Relaxed point defects in LaCrO3 (Pnma)

Each is one defect in a periodic cell, named by the atoms that it adds and removes. Nearby atoms may have rearranged, and its site needn't be the most stable one. Unless it was free, the lattice is the bulk crystal's, which may come from another functional.

One interstitial H atom (Cr4HLa4O12, net moment 1 μB), relaxed in r2SCAN+U with the lattice free:
21
Lattice="0.0858 0.0037 5.5532 -5.848 -0.0289 -11.1931 -0.1161 -7.8331 -5.5587" pbc="T T T"
La -5.702 -5.898 -13.979
Cr -5.839 -4 -11.192
O -5.708 -2.057 -10.777
O -4.275 -7.627 -10.244
O -4.241 -4.305 -9.961
Cr -2.981 -3.987 -8.379
O -3.062 -5.904 -7.961
O -4.703 -0.345 -7.388
O -4.553 -3.687 -7.188
La -2.64 -5.906 -5.559
La -3.14 -2.105 -5.626
O -1.319 -4.278 -4.028
O -1.154 -7.568 -3.92
H -4.373 -0.221 -3.838
O -2.778 -2.041 -3.226
Cr -2.745 -0.048 -2.707
O -1.607 -3.71 -1.245
O -1.67 -0.427 -0.982
O -0.147 -5.922 -0.429
Cr -0.056 -0.079 -0.067
La -0.222 -2.053 2.831
